Relaxed structures from a DFT study of the Ir2Si-terminated MnP-type IrSi(101) / 7.3 Cl atoms per nm² / Ir2Si-terminated MnP-type IrSi(101) junction

They can include metastable forms and reference structures, such as a clean host or a free molecule. Learned potentials proposed many of the starting structures, and made any amorphous part.

The stack (Cl6Ir75Si75), relaxed in r2SCAN under constraints:
156
Lattice="8.978 0 0 -3.537 9.0969 0 0 0 40" pbc="T T F"
Ir 0.856 2.078 6.511
Ir 5.336 2.075 6.5
Ir -0.323 5.111 6.511
Ir 4.157 5.107 6.5
Ir -1.502 8.143 6.511
Ir 2.978 8.139 6.5
Si 7.606 2.957 6.714
Si 6.427 5.989 6.714
Si 5.248 9.022 6.714
Si 3.153 1.226 7.238
Si 1.974 4.258 7.238
Si 0.795 7.29 7.238
Si 5.537 0.408 8.221
Si 4.358 3.44 8.221
Si 3.179 6.472 8.221
Si -0.095 1.709 8.745
Si -1.274 4.741 8.745
Si -2.452 7.773 8.745
Ir 6.655 2.587 8.947
Ir 5.476 5.62 8.947
Ir 4.297 8.652 8.947
Ir 2.175 2.591 8.959
Ir 0.996 5.623 8.959
Ir -0.183 8.656 8.959
Ir 0.958 0.372 10.652
Ir 5.456 0.376 10.664
Ir -0.221 3.405 10.652
Ir 4.277 3.408 10.664
Ir -1.4 6.437 10.652
Ir 3.098 6.441 10.664
Si 3.227 1.255 10.866
Si 2.048 4.287 10.866
Si 0.869 7.319 10.866
Si 6.574 2.556 11.39
Si 5.395 5.588 11.39
Si 4.216 8.62 11.39
Si -0.038 1.734 12.371
Si -1.199 4.769 12.364
Si -2.364 7.806 12.385
Si 3.335 3.062 12.856
Si 2.161 6.062 12.875
Si 0.942 9.078 12.939
Ir 2.256 0.914 13.069
Ir 6.754 0.868 13.142
Ir 1.112 3.915 13.07
Ir 5.624 3.934 13.096
Ir -0.099 6.898 13.119
Ir 4.437 6.968 13.098
Ir 4.324 1.828 14.732
Ir -0.085 1.708 14.85
Ir -1.192 4.641 14.815
Ir 3.236 4.758 14.755
Ir 2.023 7.598 14.783
Ir -2.525 7.894 14.837
Si 6.628 2.566 15.015
Si 5.595 5.65 15.012
Si 4.217 8.643 15.049
Si 2.204 0.94 15.469
Si 1.095 3.862 15.48
Si -0.209 6.848 15.615
Si 4.613 0.036 16.393
Si 3.444 3.147 16.565
Si 2.315 6.078 16.634
Si 7.924 1.458 17.147
Si 6.869 4.313 17.084
Ir 4.677 5.232 17.15
Si 5.606 7.394 17.111
Ir 5.66 2.19 17.155
Ir 3.274 8.289 17.182
Ir -1.11 8.522 17.218
Ir 0.225 5.002 17.339
Ir 1.335 2.297 17.362
Ir 0.028 0.092 18.633
Cl -0.449 6.782 18.84
Si 2.504 1.008 19.002
Si 1.298 3.904 19.167
Cl 4.533 1.75 19.398
Cl 3.209 4.746 19.777
Cl 2.254 7.978 20.117
Cl 6.993 3.078 20.327
Si 4.229 8.888 20.524
Cl 5.963 6.05 20.678
Ir 1.317 0.833 20.934
Ir 0.12 3.634 21.125
Ir 5.43 7.804 22.232
Ir 7.946 1.29 22.371
Ir 2.394 4.631 22.405
Ir 1.127 7.655 22.441
Si -1.129 8.443 22.422
Ir 3.57 1.502 22.466
Ir 6.719 4.463 22.453
Si 0.084 5.524 22.511
Si 1.355 2.432 22.649
Si 3.419 6.784 23.039
Si 5.794 0.672 23.071
Si 4.572 3.707 23.227
Si 5.833 5.989 24.011
Si 7.041 2.825 24.064
Si 4.678 8.972 24.179
Si 2.6 1.148 24.622
Si 1.418 4.273 24.589
Si 0.207 7.252 24.59
Ir 0.382 2.108 24.808
Ir -0.809 5.106 24.765
Ir -2.023 8.102 24.761
Ir 4.888 1.955 24.903
Ir 3.639 5.227 24.855
Ir 2.489 8.132 24.881
Ir 2.48 2.902 26.51
Ir 6.992 2.879 26.521
Ir 1.262 5.912 26.531
Ir 5.786 5.936 26.51
Ir 0.085 8.921 26.524
Ir 4.619 8.963 26.554
Si 4.755 3.772 26.69
Si 5.915 0.727 26.758
Si 3.552 6.805 26.752
Si -0.913 5.065 27.234
Si -2.071 8.089 27.247
Si 0.301 2.048 27.263
Si 2.669 1.216 28.233
Si 1.49 4.249 28.233
Si 0.311 7.281 28.233
Si 6.015 2.517 28.758
Si 4.836 5.55 28.758
Si 3.657 8.582 28.758
Ir 0.485 0.368 28.972
Ir 4.965 0.364 28.96
Ir -0.694 3.4 28.972
Ir 3.786 3.396 28.96
Ir -1.873 6.432 28.972
Ir 2.607 6.428 28.96
Ir 2.587 1.185 30.676
Ir 7.067 1.181 30.665
Ir 1.408 4.217 30.676
Ir 5.888 4.213 30.665
Ir 0.229 7.249 30.676
Ir 4.709 7.246 30.665
Si 0.359 2.064 30.879
Si -0.82 5.096 30.879
Si -1.999 8.128 30.879
Si 4.884 0.332 31.403
Si 3.705 3.365 31.403
Si 2.526 6.397 31.403
Si 6.089 2.546 32.386
Si 4.91 5.579 32.386
Si 3.731 8.611 32.386
Si 1.636 0.815 32.91
Si 0.457 3.847 32.91
Si -0.722 6.88 32.91
Ir -0.592 1.694 33.112
Ir 3.906 1.698 33.124
Ir -1.771 4.726 33.112
Ir 2.727 4.73 33.124
Ir -2.95 7.758 33.112
Ir 1.548 7.762 33.124

The stack (Cl6Ir72Si72), relaxed in r2SCAN under constraints:
150
Lattice="8.978 0 0 -3.537 9.0969 0 0 0 40" pbc="T T F"
Ir 0.856 2.078 6.511
Ir 5.336 2.075 6.5
Ir -0.323 5.111 6.511
Ir 4.157 5.107 6.5
Ir -1.502 8.143 6.511
Ir 2.978 8.139 6.5
Si 7.606 2.957 6.714
Si 6.427 5.989 6.714
Si 5.248 9.022 6.714
Si 3.153 1.226 7.238
Si 1.974 4.258 7.238
Si 0.795 7.29 7.238
Si 5.537 0.408 8.221
Si 4.358 3.44 8.221
Si 3.179 6.472 8.221
Si -0.095 1.709 8.745
Si -1.274 4.741 8.745
Si -2.452 7.773 8.745
Ir 6.655 2.587 8.947
Ir 5.476 5.62 8.947
Ir 4.297 8.652 8.947
Ir 2.175 2.591 8.959
Ir 0.996 5.623 8.959
Ir -0.183 8.656 8.959
Ir 0.958 0.372 10.652
Ir 5.456 0.376 10.664
Ir -0.221 3.405 10.652
Ir 4.277 3.408 10.664
Ir -1.4 6.437 10.652
Ir 3.098 6.441 10.664
Si 3.227 1.255 10.866
Si 2.048 4.287 10.866
Si 0.869 7.319 10.866
Si 6.574 2.556 11.39
Si 5.395 5.588 11.39
Si 4.216 8.62 11.39
Si -0.016 1.743 12.354
Si -1.187 4.771 12.358
Si -2.38 7.799 12.355
Si 4.502 0.01 12.884
Si 3.321 3.021 12.891
Si 2.143 6.08 12.93
Ir 2.269 0.867 13.109
Ir 6.777 0.899 13.093
Ir 1.117 3.927 13.103
Ir 5.601 3.911 13.098
Ir 4.4 6.95 13.102
Ir -0.084 6.962 13.112
Ir 4.369 1.664 14.796
Ir -0.1 1.765 14.78
Ir -1.24 4.715 14.786
Ir 3.248 4.655 14.795
Ir -2.484 7.733 14.773
Ir 1.99 7.88 14.801
Si 6.633 2.587 15.003
Si 5.498 5.578 15.002
Si 4.303 8.696 14.995
Si 2.151 0.845 15.587
Si 1.042 3.91 15.586
Si -0.168 6.929 15.585
Si 2.315 6.14 16.474
Si 4.539 0.034 16.617
Si 3.417 3.039 16.565
Si 7.962 1.433 16.999
Si 6.857 4.35 17.014
Si 5.518 7.389 16.952
Ir 5.696 2.224 17.209
Ir 1.209 2.254 17.235
Ir 4.585 5.155 17.19
Ir 0.074 5.286 17.23
Ir -1.214 8.269 17.211
Ir 3.337 8.411 17.193
Cl 5.052 1.988 19.518
Cl 1.589 2.89 19.518
Cl 5.191 5.463 19.518
Cl 0.448 5.956 19.519
Cl 3.978 8.623 19.518
Cl -1.249 8.816 19.518
Ir 5.696 2.224 21.828
Ir 1.209 2.254 21.802
Ir 4.585 5.155 21.847
Ir 0.073 5.286 21.808
Ir -1.215 8.269 21.826
Ir 3.336 8.411 21.844
Si 7.962 1.433 22.038
Si 6.857 4.35 22.023
Si 5.518 7.389 22.085
Si 4.538 0.035 22.42
Si 3.416 3.039 22.472
Si 2.315 6.14 22.564
Si 2.15 0.846 23.45
Si 1.042 3.91 23.451
Si -0.169 6.93 23.452
Si 6.633 2.588 24.034
Si 5.498 5.579 24.035
Si 4.302 8.696 24.042
Ir 4.369 1.665 24.241
Ir 3.248 4.656 24.242
Ir 1.99 7.881 24.236
Ir -0.1 1.765 24.257
Ir -1.24 4.716 24.251
Ir -2.485 7.734 24.264
Ir 2.269 0.868 25.928
Ir 6.776 0.899 25.944
Ir 1.116 3.927 25.934
Ir 5.601 3.911 25.939
Ir -0.085 6.962 25.925
Ir 4.4 6.95 25.935
Si 3.321 3.021 26.146
Si 2.142 6.08 26.107
Si 4.501 0.01 26.154
Si -0.017 1.744 26.683
Si -1.188 4.771 26.679
Si -2.381 7.8 26.682
Si 6.573 2.556 27.647
Si 5.394 5.589 27.647
Si 4.215 8.621 27.647
Si 3.227 1.255 28.171
Si 2.048 4.288 28.171
Si 0.869 7.32 28.171
Ir 0.957 0.373 28.385
Ir 5.455 0.376 28.373
Ir -0.222 3.405 28.385
Ir 4.276 3.409 28.373
Ir -1.401 6.437 28.385
Ir 3.097 6.441 28.373
Ir 2.175 2.592 30.078
Ir 6.654 2.588 30.09
Ir 0.996 5.624 30.078
Ir 5.475 5.62 30.09
Ir -0.183 8.656 30.078
Ir 4.296 8.652 30.09
Si -0.095 1.709 30.292
Si -1.274 4.741 30.292
Si -2.453 7.774 30.292
Si 5.537 0.408 30.816
Si 4.358 3.44 30.816
Si 3.179 6.473 30.816
Si 3.152 1.226 31.799
Si 1.973 4.259 31.799
Si 0.794 7.291 31.799
Si 7.605 2.958 32.324
Si 6.426 5.99 32.324
Si 5.247 9.022 32.324
Ir 0.856 2.079 32.526
Ir 5.335 2.075 32.537
Ir -0.323 5.111 32.526
Ir 4.156 5.107 32.537
Ir -1.502 8.143 32.526
Ir 2.977 8.14 32.537

The stack (Cl6Ir72Si72), relaxed in r2SCAN under constraints:
150
Lattice="8.978 0 0 -3.537 9.0969 0 0 0 40" pbc="T T F"
Ir 0.856 2.078 6.511
Ir 5.336 2.075 6.5
Ir -0.323 5.111 6.511
Ir 4.157 5.107 6.5
Ir -1.502 8.143 6.511
Ir 2.978 8.139 6.5
Si 7.606 2.957 6.714
Si 6.427 5.989 6.714
Si 5.248 9.022 6.714
Si 3.153 1.226 7.238
Si 1.974 4.258 7.238
Si 0.795 7.29 7.238
Si 5.537 0.408 8.221
Si 4.358 3.44 8.221
Si 3.179 6.472 8.221
Si -0.095 1.709 8.745
Si -1.274 4.741 8.745
Si -2.452 7.773 8.745
Ir 6.655 2.587 8.947
Ir 5.476 5.62 8.947
Ir 4.297 8.652 8.947
Ir 2.175 2.591 8.959
Ir 0.996 5.623 8.959
Ir -0.183 8.656 8.959
Ir 0.958 0.372 10.652
Ir 5.456 0.376 10.664
Ir -0.221 3.405 10.652
Ir 4.277 3.408 10.664
Ir -1.4 6.437 10.652
Ir 3.098 6.441 10.664
Si 3.227 1.255 10.866
Si 2.048 4.287 10.866
Si 0.869 7.319 10.866
Si 6.574 2.556 11.39
Si 5.395 5.588 11.39
Si 4.216 8.62 11.39
Si -2.381 7.804 12.349
Si -0.007 1.739 12.353
Si -1.201 4.769 12.354
Si 3.315 3.037 12.934
Si 2.141 6.081 12.888
Si 0.972 9.088 12.885
Ir 2.299 0.877 13.107
Ir 6.779 0.882 13.092
Ir 1.101 3.938 13.115
Ir 5.57 3.913 13.11
Ir -0.085 6.945 13.109
Ir 4.414 6.957 13.092
Ir 4.44 1.591 14.804
Ir -0.076 1.696 14.771
Ir -1.304 4.719 14.771
Ir 3.168 4.859 14.819
Ir -2.467 7.801 14.773
Ir 2.014 7.76 14.807
Si 6.668 2.562 14.999
Si 5.473 5.643 15.002
Si 4.281 8.657 15.003
Si 2.215 0.85 15.578
Si 1.011 3.899 15.582
Si -0.195 6.907 15.582
Si 3.483 3.094 16.45
Si 4.611 0.008 16.614
Si 2.216 6.138 16.625
Si 8.014 1.36 16.984
Si 6.743 4.366 16.971
Si 5.61 7.443 16.977
Ir 1.248 2.229 17.2
Ir 5.754 2.163 17.211
Ir -0.01 5.235 17.21
Ir 4.54 5.326 17.229
Ir -1.159 8.284 17.223
Ir 3.358 8.303 17.224
Cl 1.871 2.501 19.475
Cl 0.56 5.486 19.501
Cl -0.54 8.537 19.505
Cl 6.281 2.465 19.571
Cl 5.18 5.521 19.592
Cl 3.914 8.523 19.587
Ir 1.241 2.25 21.841
Ir 5.686 2.216 21.855
Ir 0.082 5.202 21.867
Ir 4.557 5.268 21.875
Ir 3.301 8.274 21.866
Ir -1.141 8.352 21.857
Si 3.479 1.373 22.101
Si 2.343 4.404 22.09
Si 1.075 7.404 22.106
Si 0.086 0.079 22.454
Si -1.057 3.046 22.456
Si -2.189 6.13 22.631
Si 6.654 0.846 23.496
Si 5.523 3.884 23.496
Si 4.319 6.937 23.496
Si 2.153 2.598 24.07
Si 0.998 5.6 24.078
Si -0.2 8.676 24.078
Ir -0.115 1.704 24.261
Ir 4.38 1.734 24.305
Ir -1.229 4.624 24.273
Ir 3.232 4.734 24.303
Ir 2.005 7.759 24.306
Ir -2.505 7.895 24.267
Ir 2.281 0.899 25.985
Ir 6.764 0.887 25.967
Ir 1.112 3.917 25.984
Ir 5.607 3.912 25.969
Ir -0.1 6.948 25.967
Ir 4.406 6.975 25.963
Si -2.355 6.073 26.141
Si 0.009 0.021 26.189
Si -1.159 3.028 26.191
Si 4.465 1.744 26.728
Si 3.302 4.776 26.723
Si 2.108 7.806 26.724
Si 2.083 2.56 27.686
Si 0.904 5.593 27.686
Si -0.275 8.625 27.686
Si 7.715 1.259 28.211
Si 6.536 4.292 28.211
Si 5.357 7.324 28.211
Ir 0.966 0.381 28.413
Ir 5.445 0.377 28.425
Ir -0.213 3.413 28.413
Ir 4.266 3.409 28.425
Ir -1.392 6.445 28.413
Ir 3.087 6.441 28.425
Ir 2.164 2.592 30.129
Ir 6.663 2.596 30.118
Ir 0.985 5.624 30.129
Ir 5.484 5.628 30.118
Ir -0.194 8.657 30.129
Ir 4.305 8.66 30.118
Si 4.393 1.713 30.331
Si 3.214 4.745 30.331
Si 2.035 7.778 30.331
Si 1.047 0.412 30.856
Si -0.132 3.444 30.856
Si -1.311 6.477 30.856
Si 7.64 1.23 31.839
Si 6.461 4.263 31.839
Si 5.282 7.295 31.839
Si 3.115 2.962 32.363
Si 1.936 5.994 32.363
Si 0.757 9.026 32.363
Ir 0.846 2.079 32.577
Ir 5.344 2.083 32.565
Ir -0.333 5.112 32.577
Ir 4.165 5.115 32.565
Ir -1.512 8.144 32.577
Ir 2.986 8.147 32.565

The stack (Cl6Ir72Si72), relaxed in r2SCAN under constraints:
150
Lattice="8.978 0 0 -3.537 9.0969 0 0 0 40" pbc="T T F"
Ir 0.856 2.078 6.511
Ir 5.336 2.075 6.5
Ir -0.323 5.111 6.511
Ir 4.157 5.107 6.5
Ir -1.502 8.143 6.511
Ir 2.978 8.139 6.5
Si 7.606 2.957 6.714
Si 6.427 5.989 6.714
Si 5.248 9.022 6.714
Si 3.153 1.226 7.238
Si 1.974 4.258 7.238
Si 0.795 7.29 7.238
Si 5.537 0.408 8.221
Si 4.358 3.44 8.221
Si 3.179 6.472 8.221
Si -0.095 1.709 8.745
Si -1.274 4.741 8.745
Si -2.452 7.773 8.745
Ir 6.655 2.587 8.947
Ir 5.476 5.62 8.947
Ir 4.297 8.652 8.947
Ir 2.175 2.591 8.959
Ir 0.996 5.623 8.959
Ir -0.183 8.656 8.959
Ir 0.958 0.372 10.652
Ir 5.456 0.376 10.664
Ir -0.221 3.405 10.652
Ir 4.277 3.408 10.664
Ir -1.4 6.437 10.652
Ir 3.098 6.441 10.664
Si 3.227 1.255 10.866
Si 2.048 4.287 10.866
Si 0.869 7.319 10.866
Si 6.574 2.556 11.39
Si 5.395 5.588 11.39
Si 4.216 8.62 11.39
Si -0.022 1.741 12.352
Si -1.185 4.771 12.364
Si -2.38 7.799 12.357
Si 4.498 0.015 12.881
Si 3.325 3.02 12.879
Si 2.141 6.075 12.937
Ir 2.265 0.873 13.106
Ir 6.775 0.901 13.091
Ir 1.116 3.92 13.105
Ir 5.607 3.914 13.096
Ir 4.396 6.943 13.112
Ir -0.081 6.965 13.113
Ir 4.364 1.687 14.787
Ir -0.107 1.753 14.777
Ir 3.266 4.609 14.787
Ir -1.243 4.724 14.795
Ir -2.481 7.734 14.777
Ir 1.984 7.906 14.801
Si 6.635 2.599 15.01
Si 5.498 5.579 15.011
Si 4.304 8.687 14.996
Si 2.149 0.843 15.578
Si 1.037 3.902 15.584
Si -0.169 6.939 15.581
Si 2.302 6.13 16.413
Si 4.544 0.056 16.607
Si 3.404 3.023 16.585
Si 7.942 1.424 16.988
Si 6.829 4.387 17.042
Si 5.541 7.363 16.974
Ir 1.194 2.24 17.225
Ir 5.688 2.232 17.209
Ir 4.553 5.169 17.205
Ir 0.083 5.297 17.22
Ir -1.203 8.276 17.213
Ir 3.354 8.391 17.192
Cl 5.073 1.954 19.508
Cl 1.425 2.867 19.508
Cl 3.935 5.207 19.508
Cl 0.482 5.976 19.508
Cl 4.051 8.627 19.508
Cl -1.153 8.869 19.508
Ir 1.194 2.241 21.791
Ir 5.688 2.233 21.807
Ir 4.553 5.169 21.811
Ir 0.083 5.298 21.796
Ir -1.203 8.277 21.803
Ir 3.354 8.391 21.824
Si 7.942 1.425 22.028
Si 6.829 4.388 21.974
Si 5.541 7.363 22.042
Si 4.544 0.057 22.409
Si 3.404 3.024 22.431
Si 2.302 6.131 22.603
Si 2.149 0.844 23.438
Si 1.037 3.902 23.432
Si -0.169 6.939 23.436
Si 6.635 2.599 24.006
Si 5.498 5.579 24.005
Si 4.304 8.687 24.02
Ir 4.364 1.687 24.229
Ir -0.107 1.754 24.239
Ir 3.265 4.61 24.229
Ir -1.243 4.724 24.221
Ir -2.481 7.735 24.239
Ir 1.984 7.906 24.215
Ir 2.265 0.873 25.91
Ir 6.775 0.902 25.925
Ir 1.116 3.92 25.911
Ir 5.607 3.915 25.92
Ir 4.396 6.944 25.905
Ir -0.081 6.965 25.904
Si 4.498 0.016 26.136
Si 3.325 3.02 26.137
Si 2.141 6.075 26.079
Si -0.022 1.742 26.664
Si -1.185 4.772 26.653
Si -2.38 7.8 26.659
Si 6.573 2.556 27.626
Si 5.394 5.589 27.626
Si 4.215 8.621 27.626
Si 3.227 1.255 28.15
Si 2.048 4.288 28.15
Si 0.869 7.32 28.15
Ir 0.958 0.373 28.364
Ir 5.456 0.377 28.353
Ir -0.221 3.405 28.364
Ir 4.277 3.409 28.353
Ir -1.4 6.438 28.364
Ir 3.098 6.441 28.353
Ir 2.175 2.592 30.057
Ir 6.655 2.588 30.069
Ir 0.996 5.624 30.057
Ir 5.476 5.62 30.069
Ir -0.183 8.656 30.057
Ir 4.297 8.653 30.069
Si -0.095 1.709 30.271
Si -1.274 4.741 30.271
Si -2.453 7.774 30.271
Si 5.537 0.408 30.796
Si 4.358 3.44 30.796
Si 3.179 6.473 30.796
Si 3.153 1.226 31.778
Si 1.974 4.259 31.778
Si 0.795 7.291 31.778
Si 7.606 2.958 32.303
Si 6.427 5.99 32.303
Si 5.248 9.022 32.303
Ir 0.856 2.079 32.505
Ir 5.336 2.075 32.516
Ir -0.323 5.111 32.505
Ir 4.157 5.108 32.516
Ir -1.502 8.144 32.505
Ir 2.978 8.14 32.516

The stack (Cl6Ir72Si72), relaxed in r2SCAN under constraints:
150
Lattice="8.978 0 0 -3.537 9.0969 0 0 0 40" pbc="T T F"
Ir 0.856 2.078 6.511
Ir 5.336 2.075 6.5
Ir -0.323 5.111 6.511
Ir 4.157 5.107 6.5
Ir -1.502 8.143 6.511
Ir 2.978 8.139 6.5
Si 7.606 2.957 6.714
Si 6.427 5.989 6.714
Si 5.248 9.022 6.714
Si 3.153 1.226 7.238
Si 1.974 4.258 7.238
Si 0.795 7.29 7.238
Si 5.537 0.408 8.221
Si 4.358 3.44 8.221
Si 3.179 6.472 8.221
Si -0.095 1.709 8.745
Si -1.274 4.741 8.745
Si -2.452 7.773 8.745
Ir 6.655 2.587 8.947
Ir 5.476 5.62 8.947
Ir 4.297 8.652 8.947
Ir 2.175 2.591 8.959
Ir 0.996 5.623 8.959
Ir -0.183 8.656 8.959
Ir 0.958 0.372 10.652
Ir 5.456 0.376 10.664
Ir -0.221 3.405 10.652
Ir 4.277 3.408 10.664
Ir -1.4 6.437 10.652
Ir 3.098 6.441 10.664
Si 3.227 1.255 10.866
Si 2.048 4.287 10.866
Si 0.869 7.319 10.866
Si 6.574 2.556 11.39
Si 5.395 5.588 11.39
Si 4.216 8.62 11.39
Si -0.006 1.739 12.361
Si -1.202 4.768 12.36
Si -2.383 7.804 12.355
Si 3.317 3.038 12.937
Si 2.137 6.082 12.876
Si 0.974 9.087 12.875
Ir 2.298 0.875 13.103
Ir 6.789 0.883 13.093
Ir 1.093 3.935 13.11
Ir 5.574 3.913 13.116
Ir -0.093 6.946 13.103
Ir 4.42 6.963 13.092
Ir 4.45 1.574 14.784
Ir -0.071 1.687 14.787
Ir -1.304 4.723 14.786
Ir 3.159 4.874 14.787
Ir -2.466 7.804 14.788
Ir 2.012 7.76 14.783
Si 6.682 2.563 15.013
Si 5.477 5.647 15.011
Si 4.285 8.656 15.023
Si 2.219 0.846 15.572
Si 1.007 3.898 15.573
Si -0.2 6.905 15.572
Si 3.472 3.093 16.393
Si 2.193 6.134 16.586
Si 1.06 9.095 16.583
Si 8 1.346 17.029
Si 6.726 4.361 17.011
Si 5.594 7.434 17.02
Ir 1.261 2.232 17.196
Ir 5.746 2.154 17.202
Ir 0 5.24 17.214
Ir 4.51 5.315 17.204
Ir -1.15 8.282 17.226
Ir 3.34 8.289 17.223
Cl 5.173 2.045 19.533
Cl 1.786 2.473 19.471
Cl 4.03 5.081 19.54
Cl 0.493 5.462 19.504
Cl -0.647 8.499 19.51
Cl 2.739 8.068 19.572
Ir 1.202 2.21 21.821
Ir 5.693 2.214 21.817
Ir 0.034 5.183 21.84
Ir 4.544 5.255 21.83
Ir -1.206 8.343 21.841
Ir 3.282 8.266 21.848
Si 0.079 0.055 22.015
Si -1.052 3.064 22.023
Si -2.183 6.136 22.033
Si 3.482 1.401 22.46
Si 2.351 4.362 22.457
Si 1.071 7.403 22.651
Si 5.86 0.553 23.471
Si 4.743 3.59 23.472
Si 3.537 6.598 23.47
Si 0.258 1.841 24.02
Si -0.932 4.848 24.032
Si -2.14 7.933 24.031
Ir 2.531 2.736 24.26
Ir 7.008 2.692 24.256
Ir 1.385 5.621 24.257
Ir 5.849 5.771 24.257
Ir 4.613 8.811 24.256
Ir 0.092 8.921 24.259
Ir 5.781 0.524 25.94
Ir 4.636 3.549 25.94
Ir -1.031 6.582 25.928
Ir 3.451 6.561 25.933
Ir 1.291 0.516 25.95
Ir 0.124 3.532 25.951
Si 1.226 7.458 26.107
Si 3.569 1.409 26.168
Si 2.406 4.414 26.168
Si 6.926 2.691 26.688
Si 5.745 5.727 26.684
Si 4.549 8.757 26.682
Si 0.327 1.875 27.653
Si -0.852 4.907 27.653
Si -2.031 7.94 27.653
Si 4.852 0.144 28.178
Si 3.673 3.176 28.178
Si 2.494 6.208 28.178
Ir 2.624 1.023 28.38
Ir 7.122 1.026 28.391
Ir 1.445 4.055 28.38
Ir 5.943 4.059 28.391
Ir 0.266 7.087 28.38
Ir 4.764 7.091 28.391
Ir 0.246 1.844 30.096
Ir 4.726 1.84 30.085
Ir -0.933 4.876 30.096
Ir 3.547 4.872 30.085
Ir -2.112 7.908 30.096
Ir 2.368 7.904 30.085
Si 6.995 2.722 30.298
Si 5.816 5.755 30.298
Si 4.637 8.787 30.298
Si 2.543 0.991 30.823
Si 1.364 4.023 30.823
Si 0.185 7.056 30.823
Si 4.927 0.173 31.805
Si 3.748 3.205 31.805
Si 2.569 6.237 31.805
Si 8.273 1.474 32.33
Si 7.094 4.506 32.33
Si 5.915 7.538 32.33
Ir 1.565 2.356 32.544
Ir 6.044 2.353 32.532
Ir 0.386 5.389 32.544
Ir 4.865 5.385 32.532
Ir -0.793 8.421 32.544
Ir 3.686 8.417 32.532

The stack (Cl6Ir72Si72), relaxed in r2SCAN under constraints:
150
Lattice="8.978 0 0 -3.537 9.0969 0 0 0 40" pbc="T T F"
Ir 0.856 2.078 6.511
Ir 5.336 2.075 6.5
Ir -0.323 5.111 6.511
Ir 4.157 5.107 6.5
Ir -1.502 8.143 6.511
Ir 2.978 8.139 6.5
Si 7.606 2.957 6.714
Si 6.427 5.989 6.714
Si 5.248 9.022 6.714
Si 3.153 1.226 7.238
Si 1.974 4.258 7.238
Si 0.795 7.29 7.238
Si 5.537 0.408 8.221
Si 4.358 3.44 8.221
Si 3.179 6.472 8.221
Si -0.095 1.709 8.745
Si -1.274 4.741 8.745
Si -2.452 7.773 8.745
Ir 6.655 2.587 8.947
Ir 5.476 5.62 8.947
Ir 4.297 8.652 8.947
Ir 2.175 2.591 8.959
Ir 0.996 5.623 8.959
Ir -0.183 8.656 8.959
Ir 0.958 0.372 10.652
Ir 5.456 0.376 10.664
Ir -0.221 3.405 10.652
Ir 4.277 3.408 10.664
Ir -1.4 6.437 10.652
Ir 3.098 6.441 10.664
Si 3.227 1.255 10.866
Si 2.048 4.287 10.866
Si 0.869 7.319 10.866
Si 6.574 2.556 11.39
Si 5.395 5.588 11.39
Si 4.216 8.62 11.39
Si -0.018 1.742 12.351
Si -1.186 4.771 12.356
Si -2.384 7.799 12.352
Si 4.504 0.013 12.882
Si 3.326 3.017 12.892
Si 2.138 6.08 12.936
Ir 2.271 0.865 13.107
Ir 6.776 0.896 13.091
Ir 1.124 3.922 13.105
Ir 5.6 3.91 13.095
Ir 4.393 6.949 13.107
Ir -0.085 6.972 13.115
Ir 4.376 1.658 14.798
Ir -0.102 1.757 14.774
Ir 3.259 4.644 14.804
Ir -1.242 4.712 14.777
Ir -2.493 7.745 14.768
Ir 1.984 7.902 14.815
Si 6.637 2.585 15.001
Si 5.504 5.578 15.002
Si 4.292 8.699 15
Si 2.164 0.838 15.576
Si 1.045 3.896 15.583
Si -0.171 6.93 15.58
Si 2.316 6.141 16.459
Si 3.43 3.038 16.576
Si 4.53 0.034 16.652
Si 5.5 7.382 16.934
Si 7.967 1.42 16.997
Si 6.854 4.35 17.01
Ir 1.217 2.224 17.219
Ir 5.711 2.22 17.211
Ir 4.592 5.163 17.208
Ir 0.074 5.277 17.206
Ir -1.224 8.259 17.207
Ir 3.341 8.408 17.221
Cl 5.163 1.973 19.547
Cl 1.762 2.584 19.501
Cl 0.666 5.731 19.467
Cl -1.582 8.287 19.535
Cl 5.165 5.404 19.569
Cl 3.97 8.618 19.59
Ir 0.03 5.348 21.831
Ir 4.491 5.297 21.845
Ir 5.589 2.244 21.858
Ir 1.179 2.375 21.854
Ir -1.119 8.256 21.877
Ir 3.367 8.365 21.877
Si 3.341 1.355 22.141
Si 2.274 4.478 22.084
Si 1.139 7.514 22.065
Si -1.168 3.155 22.386
Si -2.268 6.107 22.463
Si 0.139 0.131 22.668
Si 6.642 0.936 23.492
Si 5.443 3.924 23.49
Si 4.331 6.969 23.487
Si 2.118 2.687 24.075
Si 0.937 5.681 24.052
Si -0.189 8.674 24.089
Ir -1.321 4.762 24.246
Ir 4.316 1.757 24.307
Ir -0.197 1.928 24.255
Ir 3.172 4.839 24.294
Ir -2.424 7.692 24.275
Ir 2.044 7.798 24.295
Ir 2.22 0.942 25.958
Ir 6.724 0.977 25.953
Ir 1.072 3.993 25.977
Ir 5.552 3.968 25.96
Ir -0.092 6.994 25.975
Ir 4.407 6.996 25.964
Si 8.945 0.068 26.121
Si -1.2 3.113 26.189
Si -2.364 6.107 26.185
Si 4.43 1.794 26.72
Si 3.255 4.833 26.72
Si 2.099 7.862 26.712
Si 2.053 2.615 27.679
Si 0.874 5.647 27.679
Si -0.305 8.679 27.679
Si 7.685 1.314 28.204
Si 6.506 4.346 28.204
Si 5.327 7.378 28.204
Ir 0.936 0.435 28.406
Ir 5.415 0.431 28.417
Ir -0.243 3.467 28.406
Ir 4.236 3.464 28.417
Ir -1.422 6.5 28.406
Ir 3.057 6.496 28.417
Ir 2.134 2.646 30.122
Ir 6.633 2.65 30.11
Ir 0.955 5.679 30.122
Ir 5.454 5.682 30.11
Ir -0.224 8.711 30.122
Ir 4.275 8.715 30.11
Si 4.363 1.768 30.324
Si 3.184 4.8 30.324
Si 2.005 7.832 30.324
Si 1.017 0.467 30.849
Si -0.162 3.499 30.849
Si -1.341 6.531 30.849
Si 7.61 1.285 31.831
Si 6.431 4.317 31.831
Si 5.252 7.35 31.831
Si 3.085 3.016 32.356
Si 1.906 6.049 32.356
Si 0.727 9.081 32.356
Ir 0.816 2.134 32.569
Ir 5.314 2.137 32.558
Ir -0.363 5.166 32.569
Ir 4.135 5.17 32.558
Ir -1.542 8.198 32.569
Ir 2.956 8.202 32.558
